Relaxed structures: P42/mcm AgTaF6(001) on I23 Bi12GeO20(100)

4 cells of AgTaF6(001) on 1 of Bi12GeO20(100), with [010] along [001]; the film is strained by +2.1% and +2.1% in the plane and −3.1% along its normal. The learned potential PET-MAD placed the film on the substrate, for up to three pairs of terminations. DFT then relaxed up to 6 Å on each side of the interface, with the rest of the substrate held and the rest of the film rigid, and the same atoms of each slab alone.

The interface (16 Ag, 48 Bi, 96 F, 4 Ge, 80 O and 16 Ta atoms), relaxed in r2SCAN+rVV10:
260
Lattice="10.1127 0 0 0 10.1127 0 0 0 50.4" pbc="T T F"
O 3.459 5.045 6.555
O 6.66 5.066 6.558
Bi 5 3.392 7.011
Bi 5.116 6.715 7.012
Bi 6.849 0.262 7.057
Bi 3.261 9.844 7.06
O 7.903 2.098 7.381
O 2.202 8.006 7.375
O 0.222 3.726 7.512
O 9.889 6.387 7.512
O 5.136 1.267 7.702
O 4.972 8.838 7.708
Bi 1.959 4.95 8.058
Bi 8.158 5.164 8.064
Bi 9.818 1.906 8.324
O 3.146 3.088 8.259
O 6.968 7.024 8.264
Bi 0.289 8.207 8.325
O 2.481 0.173 8.925
O 7.629 9.938 8.925
O 5.867 3.922 9.023
O 4.243 6.187 9.021
Bi 3.268 1.909 10.058
O 8.792 2.553 10.098
Ge 5.055 5.056 10.121
O 1.318 7.559 10.096
Bi 6.843 8.205 10.058
O 1.328 2.568 10.344
O 8.782 7.541 10.348
Bi 6.854 1.759 10.361
Bi 3.256 8.353 10.361
O 3.977 4.139 11.15
O 6.13 5.974 11.154
O 7.649 0.158 11.584
O 2.467 9.956 11.582
Bi 0.152 1.771 12.022
Bi 8.288 4.904 11.968
Bi 1.825 5.208 11.968
Bi 9.961 8.342 12.022
O 7.036 3.077 12.177
O 3.077 7.036 12.177
O 4.934 1.349 12.697
O 5.179 8.764 12.697
O 9.99 3.708 12.753
O 0.123 6.405 12.753
O 1.98 1.98 13.274
O 8.133 8.133 13.274
Bi 5.208 3.286 13.428
Bi 4.904 6.827 13.428
Bi 3.231 0.152 13.483
Bi 6.881 9.961 13.483
O 2.557 4.934 13.905
O 7.556 5.179 13.905
O 9.09 1.023 14.23
O 1.023 9.09 14.23
O 6.405 2.5 15.131
Bi 1.771 3.231 15.101
Bi 8.342 6.881 15.101
O 3.708 7.613 15.131
Ge 0 0 15.253
O 3.708 2.5 15.376
Bi 8.342 3.231 15.405
Bi 1.771 6.881 15.405
O 6.405 7.613 15.376
O 1.023 1.023 16.276
O 9.09 9.09 16.276
O 7.556 4.934 16.602
O 2.557 5.179 16.602
Bi 6.881 0.152 17.024
Bi 3.231 9.961 17.024
Bi 4.904 3.286 17.078
Bi 5.208 6.827 17.078
O 8.133 1.98 17.233
O 1.98 8.133 17.233
O 5.179 1.349 17.81
O 0.123 3.708 17.753
O 9.99 6.405 17.753
O 4.934 8.764 17.81
O 3.077 3.077 18.33
O 7.036 7.036 18.33
Bi 9.961 1.771 18.485
Bi 1.825 4.904 18.539
Bi 8.288 5.208 18.539
Bi 0.152 8.342 18.485
O 2.5 0.123 18.961
O 7.613 9.99 18.961
O 6.079 4.033 19.287
O 4.033 6.079 19.287
Bi 3.286 1.825 20.158
O 8.764 2.557 20.187
O 1.349 7.556 20.187
Bi 6.827 8.288 20.158
Ge 5.056 5.056 20.31
O 1.349 2.557 20.432
O 8.764 7.556 20.432
Bi 6.827 1.825 20.462
Bi 3.286 8.288 20.462
O 3.966 4.08 21.319
O 6.14 6.031 21.324
O 7.602 0.158 21.697
O 2.495 9.938 21.707
Bi 0.147 1.714 22.103
O 6.916 3.208 22.14
Bi 8.145 4.927 22.107
Bi 1.963 5.178 22.089
O 3.192 6.897 22.13
Bi 9.961 8.385 22.12
O 4.959 1.339 22.798
O 5.125 8.78 22.766
O 9.657 3.514 23.068
O 0.46 6.581 23.082
O 1.964 2.017 23.316
O 8.159 8.083 23.352
Bi 3.286 0.117 23.645
Bi 4.928 6.865 23.628
Bi 6.797 9.993 23.638
Bi 5.163 3.254 23.652
O 7.621 5.05 24.14
O 2.501 5.064 24.114
O 9.185 1.087 24.271
O 0.935 8.99 24.271
O 6.666 2.344 24.899
O 3.43 7.751 24.898
Bi 8.54 3.186 25.063
Bi 1.566 6.901 25.064
O 6.207 7.856 25.239
O 3.867 2.373 25.304
Bi 1.886 2.895 25.291
Bi 8.161 7.235 25.331
Ge 0.013 10.105 25.335
O 1.213 0.973 26.11
O 8.97 9.105 26.154
Ag 5.428 2.105 26.947
Ag 4.733 8 26.924
F 7.196 3.988 27.35
F 3.214 5.804 27.295
F 3.647 0.422 27.4
F 9.283 5.534 27.411
F 8.534 1.39 27.501
F 6.607 9.657 27.494
F 1.822 8.67 27.635
F 1.635 3.818 27.793
F 6.874 6.512 28.037
F 4.173 3.654 28.685
Ta 7.965 5.094 28.74
Ta 7.808 0.21 28.812
Ta 2.731 4.897 28.928
F 9.194 9.064 28.925
Ta 2.598 9.905 28.86
F 1.188 1.017 28.969
F 6.392 1.551 29.11
F 4.081 8.631 29.12
F 1.337 6.132 29.246
F 9.192 3.78 29.319
F 3.616 0.99 29.948
F 6.636 4.422 29.904
F 3.939 5.976 29.92
F 8.594 6.364 29.995
F 6.853 9.224 30.062
F 8.662 1.219 30.183
F 1.86 8.928 30.324
F 2.119 3.808 30.361
Ag 5.208 2.573 31.042
Ag 5.285 7.692 31.149
Ag 0.212 2.573 31.222
Ag 0.132 7.598 31.209
F 1.757 0.97 32.037
F 8.921 4.41 32.01
F 1.791 6.013 32.005
F 8.933 9.421 32.047
F 6.764 0.993 32.094
F 3.971 4.364 32.119
F 6.79 6.067 32.076
F 3.923 9.431 32.08
Ta 2.813 0.143 33.388
Ta 7.87 0.143 33.388
F 3.994 1.65 33.387
F 9.051 1.65 33.387
F 1.638 3.688 33.391
F 6.694 3.688 33.391
Ta 2.813 5.2 33.388
Ta 7.87 5.2 33.388
F 3.994 6.707 33.387
F 9.051 6.707 33.387
F 1.638 8.745 33.391
F 6.694 8.745 33.391
F 1.712 0.968 34.712
F 6.769 0.968 34.712
F 3.911 4.368 34.709
F 8.967 4.368 34.709
F 1.712 6.024 34.712
F 6.769 6.024 34.712
F 3.911 9.424 34.709
F 8.967 9.424 34.709
Ag 0.285 2.671 35.634
Ag 5.342 2.671 35.634
Ag 0.285 7.728 35.634
Ag 5.342 7.728 35.634
F 3.639 1.248 36.564
F 8.696 1.248 36.564
F 1.985 4.098 36.567
F 7.041 4.098 36.567
F 3.639 6.305 36.564
F 8.696 6.305 36.564
F 1.985 9.154 36.567
F 7.041 9.154 36.567
Ta 2.815 0.144 37.885
Ta 7.871 0.144 37.885
F 1.302 1.317 37.884
F 6.358 1.317 37.884
F 4.324 4.024 37.882
F 9.381 4.024 37.882
Ta 2.815 5.201 37.885
Ta 7.871 5.201 37.885
F 1.302 6.373 37.884
F 6.358 6.373 37.884
F 4.324 9.08 37.882
F 9.381 9.08 37.882
F 3.643 1.245 39.206
F 8.7 1.245 39.206
F 1.993 4.101 39.212
F 7.049 4.101 39.212
F 3.643 6.301 39.206
F 8.7 6.301 39.206
F 1.993 9.158 39.212
F 7.049 9.158 39.212
Ag 0.282 2.679 40.078
Ag 5.342 2.674 40.122
Ag 0.282 7.736 40.078
Ag 5.342 7.731 40.122
F 6.622 0.849 41.09
F 4.065 4.5 41.089
F 6.622 5.905 41.09
F 4.065 9.556 41.089
F 1.745 1.124 41.195
F 8.936 4.223 41.203
F 1.745 6.18 41.195
F 8.936 9.279 41.203
F 8.889 1.52 42.269
F 4.083 1.819 42.282
F 6.602 3.531 42.289
F 1.797 3.828 42.257
F 8.889 6.576 42.269
F 4.083 6.875 42.282
F 6.602 8.587 42.289
F 1.797 8.885 42.257
Ta 7.685 0.009 42.417
Ta 2.997 0.286 42.41
Ta 7.685 5.065 42.417
Ta 2.997 5.343 42.41
Ag 0.29 2.678 43.622
Ag 0.29 7.734 43.622
F 6.748 0.823 43.804
F 1.862 1.046 43.801
F 8.82 4.3 43.804
F 3.927 4.523 43.799
F 6.748 5.879 43.804
F 1.862 6.103 43.801
F 8.82 9.356 43.804
F 3.927 9.579 43.799

The strained slab of P42/mcm AgTaF6(001) alone (16 Ag, 96 F and 16 Ta atoms), relaxed in r2SCAN+rVV10:
128
Lattice="10.1127 0 0 0 10.1127 0 0 0 30.24" pbc="T T F"
F 3.58 1.22 6.962
F 8.52 1.2 6.982
F 7.049 4.139 6.961
F 2.111 4.156 6.982
F 3.58 6.276 6.961
F 8.52 6.257 6.982
F 2.111 9.214 6.982
F 7.049 9.194 6.962
Ag 5.317 2.677 7.069
Ag 5.316 7.734 7.069
Ta 7.947 0.081 8.362
Ta 2.684 0.218 8.363
F 1.178 1.345 8.414
F 9.453 4.011 8.412
Ta 7.947 5.138 8.362
Ta 2.684 5.274 8.362
F 1.178 6.401 8.414
F 9.452 9.066 8.412
F 6.349 1.159 8.592
F 4.283 4.197 8.589
F 6.35 6.216 8.592
F 4.283 9.254 8.59
F 3.547 1.449 9.571
F 7.085 3.907 9.569
F 3.547 6.505 9.57
F 7.085 8.963 9.57
F 8.728 1.206 9.676
F 1.905 4.149 9.676
F 8.728 6.263 9.675
F 1.906 9.206 9.677
Ag 0.259 2.679 10.62
Ag 0.259 7.735 10.62
Ag 5.316 2.68 10.672
Ag 5.315 7.736 10.672
F 6.753 0.948 11.532
F 3.879 4.412 11.531
F 6.753 6.004 11.532
F 3.879 9.468 11.53
F 1.693 0.993 11.562
F 8.939 4.366 11.561
F 1.693 6.049 11.562
F 8.94 9.422 11.561
Ta 2.79 0.153 12.874
Ta 7.846 0.153 12.874
F 3.971 1.66 12.873
F 9.027 1.66 12.873
F 1.614 3.698 12.877
F 6.67 3.698 12.877
Ta 2.79 5.209 12.874
Ta 7.846 5.209 12.874
F 3.971 6.716 12.873
F 9.027 6.716 12.873
F 1.614 8.755 12.877
F 6.67 8.755 12.877
F 1.689 0.978 14.198
F 6.745 0.978 14.198
F 3.887 4.378 14.195
F 8.943 4.378 14.195
F 1.689 6.034 14.198
F 6.745 6.034 14.198
F 3.887 9.434 14.195
F 8.943 9.434 14.195
Ag 0.262 2.681 15.12
Ag 5.318 2.681 15.12
Ag 0.262 7.738 15.12
Ag 5.318 7.738 15.12
F 3.616 1.258 16.05
F 8.672 1.258 16.05
F 1.961 4.107 16.053
F 7.017 4.107 16.053
F 3.616 6.314 16.05
F 8.672 6.314 16.05
F 1.961 9.164 16.053
F 7.017 9.164 16.053
Ta 2.791 0.154 17.371
Ta 7.847 0.154 17.371
F 1.278 1.327 17.37
F 6.334 1.327 17.37
F 4.301 4.033 17.368
F 9.357 4.033 17.368
Ta 2.791 5.21 17.371
Ta 7.847 5.21 17.371
F 1.278 6.383 17.37
F 6.334 6.383 17.37
F 4.301 9.09 17.368
F 9.357 9.09 17.368
F 3.619 1.255 18.692
F 8.676 1.255 18.692
F 1.969 4.111 18.698
F 7.025 4.111 18.698
F 3.619 6.311 18.692
F 8.676 6.311 18.692
F 1.969 9.167 18.698
F 7.025 9.167 18.698
Ag 0.258 2.689 19.564
Ag 5.318 2.684 19.608
Ag 0.258 7.746 19.564
Ag 5.318 7.74 19.608
F 6.598 0.859 20.576
F 4.041 4.51 20.575
F 6.598 5.915 20.576
F 4.041 9.566 20.575
F 1.722 1.134 20.681
F 8.912 4.233 20.689
F 1.722 6.19 20.681
F 8.912 9.289 20.689
F 1.773 3.838 21.743
F 1.773 8.895 21.743
F 8.866 1.53 21.755
F 4.059 1.829 21.768
F 6.578 3.541 21.775
F 8.866 6.586 21.755
F 4.059 6.885 21.768
F 6.578 8.597 21.775
Ta 7.661 0.019 21.903
Ta 2.973 0.296 21.896
Ta 7.661 5.075 21.903
Ta 2.973 5.353 21.896
Ag 0.266 2.688 23.108
Ag 0.266 7.744 23.108
F 6.724 0.833 23.291
F 1.838 1.056 23.287
F 8.796 4.309 23.29
F 3.903 4.533 23.285
F 6.724 5.889 23.291
F 1.838 6.112 23.287
F 8.796 9.366 23.29
F 3.903 9.589 23.285

The interface (16 Ag, 48 Bi, 96 F, 4 Ge, 80 O and 16 Ta atoms), relaxed in r2SCAN+rVV10:
260
Lattice="10.1127 0 0 0 10.1127 0 0 0 51.2" pbc="T T F"
O 8.972 1.001 6.689
O 1.145 9.11 6.693
Ge 0.001 0 7.528
Bi 8.149 2.859 7.526
Bi 1.971 7.251 7.521
O 6.221 2.245 7.584
O 3.896 7.87 7.591
Bi 1.538 3.21 7.908
Bi 8.581 6.895 7.908
O 3.36 2.311 8.094
O 6.755 7.786 8.093
O 0.919 1.095 8.6
O 9.195 9.016 8.598
O 7.653 5.002 8.756
O 2.462 5.104 8.755
Bi 6.803 0.087 9.219
Bi 4.951 3.212 9.169
Bi 5.166 6.891 9.172
Bi 3.314 10.018 9.22
O 8.195 2.045 9.503
O 1.918 8.063 9.5
O 0.509 3.506 9.841
O 9.601 6.607 9.843
O 5.13 1.319 10.088
O 4.985 8.787 10.09
Bi 9.955 1.7 10.77
O 3.253 3.267 10.794
Bi 2.003 4.959 10.815
Bi 8.112 5.151 10.817
O 6.859 6.84 10.796
Bi 0.159 8.413 10.769
O 2.491 0.169 11.17
O 7.625 9.943 11.169
O 6.146 4.064 11.58
O 3.967 6.046 11.576
Bi 3.286 1.825 12.419
O 8.764 2.557 12.448
O 1.349 7.556 12.448
Bi 6.827 8.288 12.419
Ge 5.056 5.056 12.571
Bi 6.827 1.825 12.723
O 1.349 2.557 12.693
O 8.764 7.556 12.693
Bi 3.286 8.288 12.723
O 4.033 4.033 13.594
O 6.079 6.079 13.594
O 7.613 0.123 13.919
O 2.5 9.99 13.919
Bi 8.288 4.904 14.341
Bi 1.825 5.208 14.341
Bi 0.152 1.771 14.396
Bi 9.961 8.342 14.396
O 7.036 3.077 14.55
O 3.077 7.036 14.55
O 4.934 1.349 15.071
O 9.99 3.708 15.127
O 0.123 6.405 15.127
O 5.179 8.764 15.071
O 1.98 1.98 15.648
O 8.133 8.133 15.648
Bi 5.208 3.286 15.802
Bi 4.904 6.827 15.802
Bi 3.231 0.152 15.857
Bi 6.881 9.961 15.857
O 2.557 4.934 16.279
O 7.556 5.179 16.279
O 9.09 1.023 16.604
O 1.023 9.09 16.604
O 6.405 2.5 17.505
Bi 1.771 3.231 17.475
Bi 8.342 6.881 17.475
O 3.708 7.613 17.505
Ge 0 0 17.627
O 3.708 2.5 17.75
O 6.405 7.613 17.75
Bi 8.342 3.231 17.779
Bi 1.771 6.881 17.779
O 1.023 1.023 18.65
O 9.09 9.09 18.65
O 7.556 4.934 18.976
O 2.557 5.179 18.976
Bi 6.881 0.152 19.398
Bi 3.231 9.961 19.398
Bi 4.904 3.286 19.452
Bi 5.208 6.827 19.452
O 8.133 1.98 19.607
O 1.98 8.133 19.607
O 0.123 3.708 20.127
O 9.99 6.405 20.127
O 5.179 1.349 20.184
O 4.934 8.764 20.184
O 3.077 3.077 20.704
O 7.036 7.036 20.704
Bi 9.961 1.771 20.858
Bi 1.825 4.904 20.913
Bi 8.288 5.208 20.913
Bi 0.152 8.342 20.858
O 2.474 0.153 21.303
O 7.64 9.97 21.309
O 6.148 4.106 21.703
O 3.992 5.971 21.667
Bi 3.251 1.761 22.538
O 1.329 7.556 22.538
Bi 6.844 8.354 22.521
O 8.773 2.529 22.56
Ge 5.066 5.054 22.696
Bi 6.853 1.816 22.812
O 1.297 2.511 22.76
O 8.774 7.588 22.829
Bi 3.269 8.234 22.779
O 4.238 3.962 23.821
O 5.915 6.197 23.768
O 7.579 0.108 23.999
O 2.59 9.945 23.96
Bi 0.344 1.87 24.573
O 6.979 3.002 24.629
Bi 8.229 4.832 24.606
O 3.169 7.053 24.577
Bi 9.844 8.241 24.574
Bi 1.875 5.175 24.686
O 9.99 3.737 25.296
O 0.143 6.361 25.317
O 5.003 1.277 25.357
O 2.299 2.113 25.361
O 5.207 8.824 25.351
O 8.022 8.071 25.671
Bi 5.153 3.385 25.801
Bi 5.007 6.73 25.751
Bi 3.242 0.267 25.905
Bi 6.916 9.908 25.969
O 6.968 5.119 26.233
O 3.133 5.045 26.307
Ag 8.42 6.478 27.393
F 1.208 8.158 27.735
Ag 2.718 6.296 28.002
F 9.535 9.98 27.986
F 6.416 8.067 28.144
F 6.408 2.761 28.214
F 1.813 3.013 28.18
F 0.174 5.157 28.302
F 4.813 10.035 28.347
F 4.913 4.862 28.352
F 9.392 2.627 29.115
F 1.876 0.177 29.232
Ta 0.454 9.053 29.28
Ta 0.72 3.763 29.496
F 4.186 7.596 29.51
F 9.183 7.72 29.451
F 7.25 5.117 29.596
Ta 5.824 3.841 29.68
Ta 5.598 8.908 29.672
F 6.986 0.056 29.892
F 4.426 2.576 29.955
F 2.157 4.993 30.012
F 1.532 7.881 30.345
F 9.804 9.987 30.743
F 1.448 2.556 30.779
F 6.577 7.711 30.77
F 6.953 2.883 30.878
F 9.762 4.603 30.865
F 4.918 4.931 30.956
F 4.517 9.709 31.008
Ag 8.306 6.276 31.736
Ag 3.096 6.421 31.804
Ag 3.139 1.363 31.889
Ag 8.252 1.232 31.959
F 4.987 2.632 32.735
F 10.028 7.698 32.726
F 1.592 9.79 32.736
F 6.625 9.777 32.713
F 9.991 2.594 32.805
F 1.598 4.739 32.751
F 6.705 4.78 32.817
F 4.908 7.663 32.799
F 2.248 2.524 34.093
F 7.304 2.524 34.093
Ta 0.736 3.7 34.09
Ta 5.793 3.7 34.09
F 4.286 4.881 34.089
F 9.342 4.881 34.089
F 2.248 7.58 34.093
F 7.304 7.58 34.093
Ta 0.736 8.756 34.09
Ta 5.793 8.756 34.09
F 4.286 9.937 34.089
F 9.342 9.937 34.089
F 4.968 2.598 35.413
F 10.024 2.598 35.413
F 1.568 4.797 35.41
F 6.624 4.797 35.41
F 4.968 7.655 35.413
F 10.024 7.655 35.413
F 1.568 9.853 35.41
F 6.624 9.853 35.41
Ag 3.264 1.172 36.336
Ag 8.321 1.172 36.336
Ag 3.264 6.228 36.336
Ag 8.321 6.228 36.336
F 1.838 2.871 37.269
F 6.894 2.871 37.269
F 4.688 4.526 37.266
F 9.744 4.526 37.266
F 1.838 7.927 37.269
F 6.894 7.927 37.269
F 4.688 9.582 37.266
F 9.744 9.582 37.266
F 1.912 0.154 38.584
F 6.969 0.154 38.584
F 4.619 2.188 38.586
F 9.675 2.188 38.586
Ta 0.735 3.701 38.587
Ta 5.792 3.701 38.587
F 1.912 5.21 38.584
F 6.969 5.21 38.584
F 4.619 7.244 38.586
F 9.675 7.244 38.586
Ta 0.735 8.757 38.587
Ta 5.792 8.757 38.587
F 1.835 2.879 39.914
F 6.891 2.879 39.914
F 4.691 4.529 39.908
F 9.747 4.529 39.908
F 1.835 7.935 39.914
F 6.891 7.935 39.914
F 4.691 9.586 39.908
F 9.747 9.586 39.908
Ag 3.256 1.168 40.78
Ag 8.313 1.168 40.78
Ag 3.261 6.228 40.824
Ag 8.318 6.228 40.824
F 1.436 4.951 41.791
F 6.492 4.951 41.791
F 0.031 7.508 41.792
F 5.087 7.508 41.792
F 4.812 2.631 41.897
F 9.868 2.631 41.897
F 1.713 9.822 41.905
F 6.769 9.822 41.905
F 2.107 2.683 42.959
F 7.164 2.683 42.959
F 4.117 4.969 42.983
F 9.173 4.969 42.983
F 2.405 7.488 42.991
F 7.461 7.488 42.991
F 4.416 9.775 42.97
F 9.472 9.775 42.97
Ta 0.593 3.883 43.112
Ta 5.649 3.883 43.112
Ta 0.87 8.571 43.119
Ta 5.927 8.571 43.119
Ag 3.258 1.176 44.324
Ag 8.315 1.176 44.324
F 4.89 2.748 44.503
F 9.946 2.748 44.503
F 1.413 4.813 44.501
F 6.469 4.813 44.501
F 0.057 7.634 44.506
F 5.113 7.634 44.506
F 1.636 9.706 44.506
F 6.693 9.706 44.506
